Relaxed point defects in Ga3AsS3 (Pmn21)

Each is one defect in a periodic cell, named by the atoms that it adds and removes. Nearby atoms may have rearranged, and its site needn't be the most stable one. Unless it was free, the lattice is the bulk crystal's, which may come from another functional.

One interstitial As atom (As9Ga24S24, charge +2, atomic moments summing to 0.6 μB), loosely relaxed in r2SCAN+rVV10:
57
Lattice="7.5431 6.4423 -6.2161 7.5431 -6.4423 -6.2161 -7.5431 6.4423 -6.2161" pbc="T T T"
S 7.541 5.363 -16.446
Ga 5.635 4.335 -15.59
Ga 9.447 4.335 -15.59
S 2.355 4.242 -13.37
S 3.779 1.074 -13.313
S 11.304 1.074 -13.314
S 5.857 4.289 -13.251
S 9.227 4.29 -13.251
S 3.821 7.542 -13.314
S 1.774 10.67 -13.218
Ga 1.917 2.117 -12.46
Ga 5.722 2.107 -12.488
Ga 9.361 2.107 -12.489
Ga 1.944 8.507 -12.406
Ga 4.073 5.43 -12.339
S 7.542 -1.14 -10.176
S 7.542 5.361 -10.154
As 3.707 -0.702 -10.079
As 11.375 -0.702 -10.078
S 5.63 2.122 -10.136
S 9.452 2.122 -10.138
S -1.913 2.155 -10.146
S 1.91 2.155 -10.147
S -0.001 5.388 -10.067
S -1.915 8.564 -10.099
S 1.913 8.564 -10.1
As 3.831 5.724 -9.988
Ga 5.515 -2.126 -9.538
Ga 9.569 -2.127 -9.537
Ga 7.541 1.058 -9.444
Ga -1.993 4.324 -9.392
Ga 1.99 4.324 -9.391
Ga -0.001 1.097 -9.336
Ga 5.637 4.3 -9.341
Ga 9.447 4.299 -9.341
Ga -0.001 7.584 -9.23
S 5.185 -2.2 -7.154
S 3.719 1.1 -7.098
S 1.919 4.35 -7.055
S -1.922 4.35 -7.056
As 7.541 -5.526 -6.973
As -0.002 0.785 -6.964
As 7.541 0.827 -7.017
S 5.765 4.228 -7.002
As -0.002 7.135 -6.889
As 7.541 -1.638 -6.731
Ga -1.804 2.19 -6.318
Ga 1.801 2.19 -6.317
Ga 5.622 -4.324 -6.244
Ga 5.595 2.066 -6.19
Ga -3.854 5.331 -6.217
Ga 3.851 5.332 -6.216
Ga 3.467 -1.012 -6.123
S -1.917 2.135 -3.982
S 1.916 2.134 -3.982
As 3.709 -0.718 -3.772
Ga -0.001 1.14 -3.137

One interstitial As atom (As9Ga24S24, charge -2, atomic moments summing to 0.6 μB), loosely relaxed in r2SCAN+rVV10:
57
Lattice="7.5431 6.4423 -6.2161 7.5431 -6.4423 -6.2161 -7.5431 6.4423 -6.2161" pbc="T T T"
S 7.45 5.406 -16.409
Ga 5.559 4.312 -15.596
Ga 9.443 4.482 -15.649
S 3.771 1.074 -13.351
S 11.291 1.048 -13.348
S 1.873 4.229 -13.339
S 5.582 4.3 -13.276
S 9.401 4.332 -13.297
S 3.73 7.587 -13.304
S 1.884 10.773 -13.279
Ga 1.798 2.076 -12.578
Ga 5.728 2.121 -12.576
Ga 9.362 2.128 -12.571
Ga 1.81 8.617 -12.462
Ga 3.69 5.457 -12.297
S -0.54 5.496 -10.507
S 1.828 1.938 -10.26
As 2.052 5.755 -10.342
S 7.605 -1.075 -10.215
S 5.729 2.024 -10.222
S -1.992 2.145 -10.207
S 9.515 2.146 -10.219
S 7.508 5.228 -10.165
As 3.787 -0.63 -10.08
As 4.557 6.124 -10.127
S -1.913 8.607 -10.134
S 1.829 8.773 -10.149
As 11.258 -0.772 -10.048
Ga 9.476 -2.225 -9.419
Ga 5.623 -2.008 -9.43
Ga 7.656 1.097 -9.356
Ga -2.091 4.317 -9.403
Ga 9.441 4.321 -9.423
Ga -0.004 7.419 -9.381
Ga -0.108 1.128 -9.342
Ga 5.463 4.121 -9.287
Ga 2.81 3.819 -9.247
S 5.642 -2.135 -7.089
S 3.77 1.059 -7.084
S 1.925 4.217 -7.079
S -1.875 4.319 -7.079
As -0.053 0.748 -6.975
As 7.572 0.762 -6.984
S 5.713 4.26 -6.965
As 0.008 7.155 -7.003
Ga 5.673 -4.32 -6.345
Ga -1.865 2.145 -6.304
Ga 1.817 2.076 -6.273
Ga 3.758 -1.121 -6.194
Ga 5.707 2.079 -6.238
Ga 3.771 5.301 -6.185
Ga -3.767 5.36 -6.22
S 1.843 2.048 -3.951
S -1.869 2.278 -3.973
As 3.67 -0.737 -3.845
Ga -0.081 0.971 -3.149
As -0.062 0.709 -0.772

One interstitial Ga atom (As8Ga25S24, charge +3), relaxed in r2SCAN+rVV10:
57
Lattice="7.5431 6.4423 -6.2161 7.5431 -6.4423 -6.2161 -7.5431 6.4423 -6.2161" pbc="T T T"
S 7.542 5.317 -16.418
Ga 5.589 4.337 -15.621
Ga 9.494 4.336 -15.621
S 3.765 1.1 -13.316
S 11.319 1.101 -13.316
S 1.9 4.25 -13.266
S 5.633 4.301 -13.277
S 9.451 4.3 -13.276
S 3.789 7.537 -13.331
S 1.868 10.756 -13.257
Ga 5.701 2.129 -12.515
Ga 9.383 2.128 -12.515
Ga 1.825 1.993 -12.444
Ga 3.843 5.414 -12.365
Ga 1.99 8.638 -12.435
S 7.541 -1.113 -10.204
S 5.619 2.131 -10.169
S 9.464 2.131 -10.169
S -0.001 5.318 -10.154
S 7.542 5.335 -10.209
As 3.782 -0.721 -10.06
As 11.3 -0.722 -10.059
S -1.905 2.067 -10.13
S 1.901 2.066 -10.13
S -1.947 8.571 -10.134
S 1.945 8.571 -10.134
As 3.781 5.718 -10.006
Ga 5.591 -2.151 -9.52
Ga 9.491 -2.152 -9.519
Ga 7.541 1.09 -9.5
Ga -2.067 4.212 -9.373
Ga 2.067 4.209 -9.372
Ga 5.626 4.316 -9.396
Ga 9.457 4.316 -9.396
Ga -0.002 1.03 -9.275
Ga -0.001 7.657 -9.313
S 5.64 -2.191 -7.05
S 3.751 1.095 -7.115
As 7.542 1.125 -7.073
S -1.855 4.301 -7.069
S 1.852 4.301 -7.069
S 5.672 4.314 -7.041
As -0.001 7.192 -6.977
As -0.002 0.691 -6.913
Ga 7.541 -1.111 -6.257
Ga -1.797 2.124 -6.293
Ga 1.795 2.124 -6.293
Ga 5.715 -4.449 -6.228
Ga 5.55 2.196 -6.219
Ga -3.758 5.353 -6.22
Ga 3.755 5.353 -6.22
Ga 3.697 -1.028 -6.149
S -1.909 2.106 -3.947
S 1.906 2.106 -3.947
As 3.759 -0.724 -3.789
Ga -0.001 1.075 -3.109
As -0.002 0.674 -0.745

One interstitial Ga atom (As8Ga25S24, charge +1), relaxed in r2SCAN+rVV10:
57
Lattice="7.5431 6.4423 -6.2161 7.5431 -6.4423 -6.2161 -7.5431 6.4423 -6.2161" pbc="T T T"
S 7.543 5.34 -16.423
Ga 5.625 4.312 -15.572
Ga 9.462 4.314 -15.571
S 2.324 4.186 -13.423
S 3.801 1.052 -13.299
S 11.296 1.052 -13.299
S 3.798 7.517 -13.298
S 5.859 4.271 -13.236
S 9.226 4.269 -13.235
S 1.804 10.675 -13.224
As 7.546 0.696 -13.082
Ga 1.869 2.087 -12.51
Ga 9.374 2.087 -12.453
Ga 5.722 2.091 -12.448
Ga 4.014 5.366 -12.386
Ga 1.869 8.49 -12.435
Ga -0.003 4.495 -12.342
S -1.904 2.139 -10.172
S 1.904 2.14 -10.174
S 7.544 5.32 -10.18
S 7.544 -1.158 -10.125
As 3.724 -0.731 -10.072
As 11.363 -0.732 -10.069
S 5.644 2.094 -10.098
S 9.444 2.094 -10.101
S -1.915 8.559 -10.102
S 1.917 8.56 -10.102
As 3.823 5.681 -10.023
S 0.001 5.405 -9.944
Ga 5.527 -2.162 -9.531
Ga 9.56 -2.164 -9.527
Ga -2.004 4.29 -9.358
Ga 2.006 4.29 -9.357
Ga 7.544 1.029 -9.305
Ga 0.001 1.089 -9.345
Ga 5.634 4.276 -9.343
Ga 9.454 4.275 -9.344
Ga 0.001 7.648 -9.189
S 5.209 -2.257 -7.214
S 3.746 1.076 -7.083
As 0.002 0.76 -6.979
S 5.742 4.232 -7.006
S -1.917 4.304 -7.036
S 1.92 4.307 -7.035
As 7.544 0.693 -6.913
Ga 5.687 -4.345 -6.291
Ga -1.82 2.132 -6.313
Ga 1.823 2.135 -6.314
Ga 3.527 -1.075 -6.171
Ga 5.675 2.047 -6.219
Ga -3.839 5.322 -6.21
Ga 3.843 5.324 -6.208
S -1.91 2.094 -3.981
S 1.911 2.094 -3.982
As 3.721 -0.76 -3.807
Ga 0.001 1.083 -3.134
As 0.002 0.759 -0.762

One interstitial Ga atom (As8Ga25S24, charge +2, atomic moments summing to 0.6 μB), loosely relaxed in r2SCAN+rVV10:
57
Lattice="7.5431 6.4423 -6.2161 7.5431 -6.4423 -6.2161 -7.5431 6.4423 -6.2161" pbc="T T T"
S 7.544 5.307 -16.424
Ga 5.618 4.297 -15.587
Ga 9.469 4.298 -15.586
S 3.789 1.064 -13.309
S 11.3 1.064 -13.309
S 2.147 4.204 -13.322
S 3.799 7.51 -13.308
S 5.794 4.27 -13.25
S 9.294 4.269 -13.249
S 1.852 10.702 -13.219
Ga 1.865 2.028 -12.472
Ga 5.717 2.093 -12.481
Ga 9.372 2.092 -12.482
Ga 3.966 5.362 -12.373
Ga 1.944 8.55 -12.424
S 7.544 5.307 -10.17
S 7.544 -1.16 -10.109
As 3.75 -0.754 -10.051
As 11.337 -0.753 -10.051
S -1.9 2.079 -10.148
S 1.902 2.079 -10.148
S 5.629 2.094 -10.133
S 9.459 2.094 -10.134
S -1.928 8.536 -10.11
S 1.93 8.536 -10.111
S 0.001 5.328 -10.042
As 3.804 5.674 -10.012
Ga 5.547 -2.188 -9.496
Ga 9.542 -2.188 -9.496
Ga 7.544 1.054 -9.405
Ga -2.034 4.223 -9.36
Ga 2.036 4.223 -9.36
Ga 5.63 4.275 -9.35
Ga 0.001 1.035 -9.305
Ga 9.459 4.275 -9.35
Ga 0.001 7.608 -9.249
S 5.398 -2.239 -7.106
S 3.747 1.067 -7.092
As 7.544 0.923 -6.993
S -1.879 4.283 -7.043
S 1.882 4.283 -7.043
S 5.693 4.26 -7.003
As 0.001 0.71 -6.938
As 0.001 7.133 -6.91
Ga 5.68 -4.414 -6.256
Ga -1.807 2.111 -6.291
Ga 1.809 2.111 -6.292
Ga 7.544 -1.405 -6.246
Ga 3.579 -1.081 -6.157
Ga 5.602 2.108 -6.207
Ga -3.784 5.33 -6.206
Ga 3.787 5.33 -6.206
S -1.913 2.075 -3.953
S 1.915 2.075 -3.954
As 3.74 -0.768 -3.796
Ga 0.001 1.064 -3.11
As 0.001 0.727 -0.738

S in place of one Ga atom (As8Ga23S25, charge +3), loosely relaxed in r2SCAN+rVV10:
56
Lattice="7.5431 6.4423 -6.2161 7.5431 -6.4423 -6.2161 -7.5431 6.4423 -6.2161" pbc="T T T"
S 7.569 5.403 -16.335
Ga 5.616 4.331 -15.645
Ga 9.486 4.265 -15.623
S 3.777 1.027 -13.317
S 11.473 1.205 -13.329
S 5.783 4.141 -13.298
S 1.934 4.273 -13.312
S 9.33 4.263 -13.265
S 3.936 7.489 -13.35
S 1.837 10.698 -13.25
Ga 1.924 8.503 -12.588
Ga 9.594 2.153 -12.47
Ga 3.859 5.278 -12.475
Ga 5.658 1.949 -12.449
Ga 1.893 2.148 -12.425
S -0.154 5.347 -10.356
S 7.538 -1.15 -10.22
S 5.669 2.014 -10.165
S 9.487 2.098 -10.163
S 7.46 5.252 -10.156
S 1.939 8.539 -10.233
S -1.923 8.591 -10.188
As 11.281 -0.756 -10.07
S -1.83 2.1 -10.084
S 1.972 2.292 -10.06
As 3.785 5.717 -10.127
As 3.753 -0.765 -10.013
Ga 0.008 7.503 -9.606
Ga 1.804 4.561 -9.466
Ga 9.483 -2.151 -9.435
Ga 5.598 -2.135 -9.361
Ga 5.496 4.223 -9.438
Ga -2.017 4.279 -9.354
Ga 9.428 4.279 -9.371
Ga 7.6 1.022 -9.343
Ga 0.134 1.155 -9.272
As 0.252 7.245 -7.179
S 5.381 4.293 -7.108
S 1.363 5.17 -7.127
S 5.667 -2.097 -7.023
As 7.544 0.726 -6.973
S 3.625 1.061 -6.995
S -1.883 4.321 -7.023
As 7.625 -5.717 -6.889
As 0.192 0.778 -6.822
Ga 5.742 2.188 -6.302
Ga 5.848 -4.266 -6.206
Ga 3.704 -1.245 -6.154
Ga -1.772 2.161 -6.211
Ga -3.82 5.297 -6.169
Ga 3.594 5.525 -6.24
S 2 2.139 -6.12
S 1.838 1.99 -3.99
S -1.924 2.123 -3.897
As 3.707 -0.775 -3.819
Ga -0.117 0.956 -3.058

S in place of one Ga atom (As8Ga23S25, charge +1), loosely relaxed in r2SCAN+rVV10:
56
Lattice="7.5431 6.4423 -6.2161 7.5431 -6.4423 -6.2161 -7.5431 6.4423 -6.2161" pbc="T T T"
S 7.531 5.388 -16.315
Ga 5.566 4.308 -15.623
Ga 9.475 4.294 -15.599
S 3.801 1.096 -13.319
S 11.337 1.101 -13.292
S 5.717 4.322 -13.278
S 9.404 4.304 -13.264
S 3.901 7.538 -13.302
S 1.875 10.752 -13.28
S 1.877 4.3 -13.212
Ga 1.856 2.098 -12.53
Ga 5.733 2.117 -12.509
Ga 9.393 2.134 -12.51
Ga 1.904 8.569 -12.542
Ga 3.807 5.342 -12.435
S -0.101 5.363 -10.27
S 7.534 -1.14 -10.193
S 1.952 2.139 -10.173
S 5.653 2.093 -10.185
S 9.453 2.135 -10.174
S 7.465 5.324 -10.172
S -1.92 8.577 -10.19
S 1.894 8.574 -10.188
As 3.767 -0.787 -10.062
S -1.89 2.108 -10.084
As 3.761 5.701 -10.062
As 11.216 -0.823 -10.045
Ga 1.85 4.354 -9.622
Ga 5.603 -2.143 -9.368
Ga -2.005 4.303 -9.387
Ga 5.555 4.257 -9.4
Ga 9.439 4.321 -9.418
Ga -0.014 7.545 -9.372
Ga 9.415 -2.24 -9.338
Ga 0.065 1.138 -9.303
Ga 7.568 1.062 -9.344
S 3.894 0.994 -7.284
S 1.719 4.439 -7.202
S 5.581 4.26 -7.059
S 5.676 -2.17 -7.032
As 7.612 0.731 -6.973
S -1.859 4.318 -7.044
As 0.035 7.191 -6.998
As 7.525 -5.741 -6.852
As 0.304 0.983 -6.853
S 1.995 2.525 -6.393
Ga 5.728 2.064 -6.321
Ga 5.719 -4.333 -6.214
Ga 3.771 -1.098 -6.225
Ga -1.766 2.177 -6.205
Ga -3.771 5.349 -6.218
Ga 3.74 5.379 -6.203
As 3.73 -0.736 -3.856
S -1.976 2.114 -3.897
S 1.767 2.017 -3.719
Ga -0.115 1.026 -3.007

As in place of one Ga atom (As9Ga23S24, charge +2), loosely relaxed in r2SCAN+rVV10:
56
Lattice="7.5431 6.4423 -6.2161 7.5431 -6.4423 -6.2161 -7.5431 6.4423 -6.2161" pbc="T T T"
S 7.545 5.345 -16.393
Ga 5.598 4.316 -15.605
Ga 9.5 4.287 -15.623
S 3.822 1.108 -13.314
S 11.341 1.113 -13.311
S 1.867 4.287 -13.27
S 5.687 4.342 -13.263
S 9.384 4.292 -13.281
S 3.782 7.526 -13.317
S 1.887 10.767 -13.262
Ga 1.887 2.109 -12.515
Ga 5.757 2.136 -12.492
Ga 9.393 2.12 -12.504
Ga 1.831 8.584 -12.521
Ga 3.757 5.344 -12.424
S 7.532 -1.105 -10.194
S 1.928 2.12 -10.155
S 5.636 2.118 -10.165
S 9.45 2.127 -10.163
S -0.034 5.345 -10.209
S 7.521 5.309 -10.207
S -1.914 8.584 -10.162
S 1.905 8.562 -10.183
S -1.893 2.117 -10.148
As 3.779 -0.754 -10.041
As 11.317 -0.725 -10.033
As 3.753 5.697 -10.047
Ga 1.897 4.319 -9.48
Ga 5.603 -2.137 -9.385
Ga 9.473 -2.068 -9.385
Ga 0.023 1.082 -9.382
Ga -1.955 4.301 -9.388
Ga 5.574 4.291 -9.407
Ga 9.474 4.299 -9.387
Ga 7.546 1.098 -9.329
Ga 0.004 7.543 -9.338
S 3.714 1.142 -7.093
S 5.651 4.33 -7.062
S 5.663 -2.117 -7.042
As 7.535 0.738 -6.957
S -1.847 4.286 -7.046
S 1.82 4.332 -7.016
As 0.033 7.178 -6.971
As 0.035 0.732 -6.942
Ga 5.739 -4.303 -6.279
Ga -1.883 2.133 -6.261
As 1.854 2.172 -6.289
Ga 5.766 2.185 -6.265
Ga 3.73 -1.181 -6.18
Ga -3.745 5.359 -6.205
Ga 3.813 5.411 -6.177
S 1.874 2.127 -3.995
S -1.923 2.117 -3.937
As 3.756 -0.749 -3.834
Ga -0.067 1.018 -3.121
As 0.031 0.749 -0.743

Ga in place of one S atom (As8Ga25S23, charge +1), relaxed in r2SCAN+rVV10:
56
Lattice="7.5431 6.4423 -6.2161 7.5431 -6.4423 -6.2161 -7.5431 6.4423 -6.2161" pbc="T T T"
S 7.544 5.47 -16.375
Ga 9.361 4.307 -15.638
Ga 5.604 4.382 -15.608
S 11.397 1.123 -13.271
S 1.85 4.257 -13.282
S 5.654 4.318 -13.261
S 9.389 4.302 -13.307
S 3.761 7.519 -13.275
S 1.863 10.761 -13.299
Ga 2.108 2.047 -12.617
Ga 5.756 2.115 -12.597
Ga 9.422 2.122 -12.542
Ga 1.823 8.582 -12.536
Ga 3.716 5.32 -12.449
Ga 2.78 1.736 -10.28
S 7.493 -1.08 -10.211
As 3.649 -0.768 -10.171
S 5.48 2.159 -10.208
S 9.315 2.165 -10.187
S 0.019 5.246 -10.157
S 7.468 5.401 -10.181
S -1.841 8.623 -10.164
S 1.92 8.582 -10.183
S -1.773 2.134 -10.121
As 3.581 5.495 -10.05
As 11.291 -0.703 -10.036
Ga 5.589 -2.052 -9.365
Ga 9.47 -2.1 -9.385
Ga -1.973 4.304 -9.408
Ga 9.422 4.338 -9.43
Ga 5.564 4.37 -9.371
Ga 7.456 1.077 -9.31
Ga 0.036 7.492 -9.335
Ga 0.183 1.254 -9.153
Ga 1.82 4.031 -9.223
S -3.579 7.441 -7.381
S 5.655 -2.095 -7.058
S 3.736 1.138 -7.08
S -1.865 4.267 -7.055
S 5.676 4.325 -7.044
As 0.06 7.171 -6.959
As 7.631 -5.673 -6.907
As 7.521 0.746 -6.944
S 1.843 4.329 -6.917
As 0.004 0.728 -6.828
Ga -3.75 5.364 -6.354
Ga 3.731 -1.092 -6.254
Ga 5.705 2.146 -6.278
Ga 5.808 -4.287 -6.25
Ga -1.858 2.107 -6.24
Ga 1.806 2.147 -6.173
Ga 3.788 5.376 -6.183
As 3.737 -0.763 -3.893
S 1.873 2.148 -3.866
S -2.009 2.185 -3.892
Ga -0.063 1.152 -3.045

Ga in place of one S atom (As8Ga25S23, charge +3), loosely relaxed in r2SCAN+rVV10:
56
Lattice="7.5431 6.4423 -6.2161 7.5431 -6.4423 -6.2161 -7.5431 6.4423 -6.2161" pbc="T T T"
S 7.544 5.327 -16.385
Ga 5.572 4.374 -15.588
Ga 9.517 4.375 -15.589
S 3.781 1.092 -13.316
S 11.306 1.091 -13.316
S 5.659 4.303 -13.251
S 9.431 4.304 -13.252
S 3.786 7.536 -13.277
S 1.873 10.778 -13.253
S 1.844 4.304 -13.209
Ga 1.839 2.065 -12.514
Ga 5.694 2.123 -12.502
Ga 9.394 2.124 -12.502
Ga 1.905 8.628 -12.491
Ga 3.792 5.355 -12.403
Ga -0.003 5.312 -11.572
S 7.546 -1.093 -10.211
S -1.885 2.023 -10.167
S 1.884 2.021 -10.168
S 5.648 2.155 -10.154
S 9.441 2.153 -10.155
S 7.547 5.379 -10.208
S -1.966 8.62 -10.158
S 1.97 8.621 -10.158
As 3.809 -0.698 -10.029
As 11.281 -0.698 -10.027
As 3.753 5.716 -10.031
Ga 5.621 -2.123 -9.411
Ga 9.47 -2.123 -9.406
Ga 7.544 1.075 -9.379
Ga 5.651 4.343 -9.384
Ga 9.442 4.34 -9.383
Ga -2.331 4.013 -9.273
Ga 2.344 4.006 -9.269
Ga 0 1.023 -9.222
Ga 0.002 8.002 -9.233
S 3.758 1.096 -7.062
S -1.868 4.269 -7.059
S 1.872 4.268 -7.059
S 5.7 -2.141 -6.997
As 7.544 0.912 -6.959
S 5.674 4.337 -7.037
As 0.001 7.187 -7.023
As 0.001 0.69 -6.866
Ga 5.705 -4.378 -6.299
Ga 5.641 2.187 -6.275
Ga 3.754 -1.085 -6.189
Ga -1.808 2.1 -6.223
Ga 1.811 2.1 -6.22
Ga -3.762 5.365 -6.186
Ga 3.765 5.364 -6.185
S -1.909 2.127 -3.889
S 1.913 2.127 -3.886
As 3.793 -0.725 -3.817
Ga 0.002 1.1 -3.061
As 0.001 0.694 -0.705

Ga in place of one S atom (As8Ga25S23, charge -1), loosely relaxed in r2SCAN+rVV10:
56
Lattice="7.5431 6.4423 -6.2161 7.5431 -6.4423 -6.2161 -7.5431 6.4423 -6.2161" pbc="T T T"
S 7.409 5.181 -16.38
Ga 9.388 4.304 -15.653
Ga 5.523 4.166 -15.57
S 1.871 4.264 -13.279
S 9.402 4.301 -13.303
S 3.729 7.537 -13.3
S 1.88 10.769 -13.279
S 11.389 1.126 -13.247
S 5.634 4.285 -13.244
Ga 2.023 2.032 -12.533
Ga 5.742 2.109 -12.525
Ga 9.42 2.124 -12.524
Ga 1.816 8.59 -12.515
Ga 3.724 5.337 -12.381
S 7.504 -1.041 -10.199
S 9.435 2.145 -10.173
S 5.626 2.16 -10.178
S 7.574 5.361 -10.185
S -1.916 8.451 -10.18
S 1.916 8.568 -10.175
As 3.609 -0.635 -10.131
Ga 2.106 1.839 -10.147
S -1.808 2.119 -10.134
S 0.144 5.25 -10.135
As 11.335 -0.777 -10.004
As 3.815 5.777 -10.02
Ga 9.456 -2.101 -9.376
Ga 5.55 -1.972 -9.392
Ga -1.849 4.297 -9.43
Ga 9.505 4.324 -9.404
Ga 5.627 4.369 -9.414
Ga 0.093 0.919 -9.256
Ga 7.533 1.131 -9.324
Ga 2.179 4.127 -9.292
Ga 0.037 7.454 -9.348
S -3.623 7.478 -7.306
S 5.634 -2.074 -7.07
S 3.699 1.134 -7.089
S -1.875 4.301 -7.059
S 5.683 4.293 -7.05
As 7.53 0.764 -6.96
S 1.908 4.399 -6.953
As 0.045 7.197 -6.962
As -0.072 0.737 -6.846
Ga -1.893 2.135 -6.278
Ga 5.674 2.118 -6.301
Ga 1.738 2.199 -6.281
Ga -3.753 5.4 -6.297
Ga 5.802 -4.268 -6.248
Ga 3.727 -1.068 -6.236
Ga 3.824 5.371 -6.153
As 3.813 -0.785 -3.87
S 1.847 2.172 -3.943
S -1.98 2.285 -3.937
Ga -0.076 1.16 -3.116
As 0.033 0.795 -0.782

Ga in place of one S atom (As8Ga25S23, charge -3), loosely relaxed in r2SCAN+rVV10:
56
Lattice="7.5431 6.4423 -6.2161 7.5431 -6.4423 -6.2161 -7.5431 6.4423 -6.2161" pbc="T T T"
S 7.536 5.385 -16.391
Ga 5.586 4.372 -15.615
Ga 9.483 4.364 -15.613
S 3.762 1.079 -13.324
S 11.319 1.086 -13.326
S 1.955 4.268 -13.304
S 5.693 4.33 -13.278
S 9.383 4.331 -13.276
S 3.743 7.535 -13.285
S 1.832 10.71 -13.242
Ga 1.847 2.108 -12.479
Ga 5.726 2.127 -12.542
Ga 9.354 2.129 -12.543
Ga 3.818 5.352 -12.376
Ga 1.822 8.55 -12.402
Ga -0.018 5.326 -10.926
S -1.974 2.056 -10.177
S 1.965 2.057 -10.18
S 5.622 2.138 -10.196
S 9.448 2.14 -10.194
S 7.532 5.312 -10.172
S 7.532 -1.1 -10.128
S -1.944 8.666 -10.107
S 1.929 8.659 -10.108
As 3.78 -0.7 -10.045
As 11.286 -0.694 -10.047
As 3.816 5.666 -10.023
Ga -1.757 4.44 -9.529
Ga 1.733 4.435 -9.544
Ga 5.571 -2.154 -9.426
Ga 9.495 -2.148 -9.43
Ga -0.004 1.171 -9.393
Ga 5.593 4.283 -9.376
Ga 9.468 4.285 -9.375
Ga -0.012 7.271 -9.441
Ga 7.536 1.139 -9.275
S 5.58 -2.17 -7.085
S 3.788 1.094 -7.066
As -0.004 0.826 -7.008
S -1.948 4.311 -7.044
S 1.938 4.315 -7.048
S 5.698 4.269 -7.029
As -0.003 7.198 -6.971
As 7.536 0.676 -6.867
Ga 5.69 -4.331 -6.257
Ga -1.857 2.166 -6.313
Ga 1.844 2.174 -6.313
Ga 3.713 -1.088 -6.154
Ga 5.708 2.11 -6.186
Ga -3.8 5.336 -6.192
Ga 3.789 5.343 -6.195
S -1.912 2.104 -3.968
S 1.896 2.11 -3.969
As 3.704 -0.775 -3.801
Ga -0.007 1.078 -3.133
As -0.005 0.781 -0.763

Ga in place of one S atom (As8Ga25S23, charge +2, atomic moments summing to 0.6 μB), loosely relaxed in r2SCAN+rVV10:
56
Lattice="7.5431 6.4423 -6.2161 7.5431 -6.4423 -6.2161 -7.5431 6.4423 -6.2161" pbc="T T T"
S 7.514 5.356 -16.434
Ga 5.551 4.306 -15.614
Ga 9.371 4.278 -15.615
S 11.351 1.117 -13.289
S 5.669 4.328 -13.276
S 9.381 4.315 -13.296
S 3.761 7.547 -13.308
S 1.854 10.764 -13.305
S 1.864 4.28 -13.244
Ga 5.741 2.135 -12.6
Ga 2.012 2.075 -12.53
Ga 9.388 2.127 -12.541
Ga 3.748 5.359 -12.459
Ga 1.816 8.583 -12.543
S 7.502 -1.082 -10.216
As 3.661 -0.813 -10.172
S 5.475 2.186 -10.205
S 9.313 2.16 -10.192
S 0.065 5.237 -10.181
S 7.521 5.404 -10.194
S -1.877 8.572 -10.181
S 1.919 8.572 -10.189
S -1.81 2.133 -10.147
As 3.706 5.646 -10.066
As 11.291 -0.708 -10.029
Ga 2.909 1.668 -9.998
Ga 5.611 -2.066 -9.363
Ga 9.468 -2.102 -9.368
Ga -1.925 4.31 -9.405
Ga 9.459 4.33 -9.43
Ga 5.61 4.401 -9.376
Ga 0.03 7.49 -9.351
Ga 7.462 1.07 -9.307
Ga 1.967 4.213 -9.266
Ga -0.047 1.007 -9.188
S -3.667 7.49 -7.274
S 5.663 -2.1 -7.057
S 3.725 1.145 -7.139
S -1.856 4.292 -7.053
S 1.844 4.34 -6.959
S 5.673 4.341 -7.048
As 0.026 7.172 -6.969
As 7.594 -5.69 -6.889
As 7.51 0.742 -6.944
As 0.008 0.738 -6.83
Ga -3.766 5.354 -6.359
Ga 5.753 -4.301 -6.287
Ga 3.74 -1.097 -6.26
Ga 5.71 2.164 -6.301
Ga -1.873 2.131 -6.243
Ga 1.82 2.17 -6.201
Ga 3.778 5.381 -6.179
As 3.773 -0.763 -3.892
S -1.997 2.173 -3.891
S 1.888 2.155 -3.888
Ga -0.03 1.15 -3.049

Ga in place of one S atom (As8Ga25S23, charge -2, atomic moments summing to 0.5 μB), relaxed in r2SCAN+rVV10:
56
Lattice="7.5431 6.4423 -6.2161 7.5431 -6.4423 -6.2161 -7.5431 6.4423 -6.2161" pbc="T T T"
S 7.537 5.397 -16.402
Ga 5.582 4.402 -15.609
Ga 9.491 4.402 -15.61
S 3.776 1.076 -13.331
S 11.295 1.078 -13.33
S 1.933 4.269 -13.273
S 5.688 4.323 -13.275
S 9.383 4.323 -13.276
S 3.74 7.535 -13.292
S 1.831 10.708 -13.249
Ga 1.853 2.085 -12.507
Ga 5.72 2.125 -12.506
Ga 9.349 2.125 -12.506
Ga 3.823 5.357 -12.386
Ga 1.825 8.549 -12.406
Ga -0.006 5.444 -10.572
S -1.986 2.035 -10.199
S 1.974 2.034 -10.198
S 5.635 2.13 -10.161
S 9.437 2.13 -10.161
S 7.536 5.321 -10.2
S 7.535 -1.113 -10.134
As 3.81 -0.706 -10.076
As 11.262 -0.706 -10.074
S -1.966 8.694 -10.102
S 1.952 8.694 -10.102
As 3.854 5.674 -10.032
Ga -1.895 4.356 -9.603
Ga 1.881 4.355 -9.6
Ga 5.581 -2.161 -9.406
Ga 9.49 -2.16 -9.406
Ga -0.006 1.171 -9.39
Ga 5.629 4.283 -9.38
Ga 9.444 4.282 -9.38
Ga -0.007 7.521 -9.407
Ga 7.536 1.078 -9.215
S 5.594 -2.172 -7.057
S 3.788 1.094 -7.077
S -1.928 4.305 -7.131
S 1.914 4.306 -7.129
As -0.007 0.805 -7.012
S 5.696 4.266 -7.033
As -0.009 7.208 -6.983
As 7.536 0.627 -6.761
Ga 5.677 -4.356 -6.292
Ga -1.848 2.17 -6.338
Ga 1.834 2.171 -6.339
Ga 3.704 -1.084 -6.171
Ga 5.704 2.107 -6.19
Ga -3.778 5.321 -6.227
Ga 3.763 5.323 -6.225
S -1.907 2.113 -3.989
S 1.892 2.115 -3.991
As 3.675 -0.769 -3.816
Ga -0.007 1.082 -3.15
As -0.007 0.766 -0.783
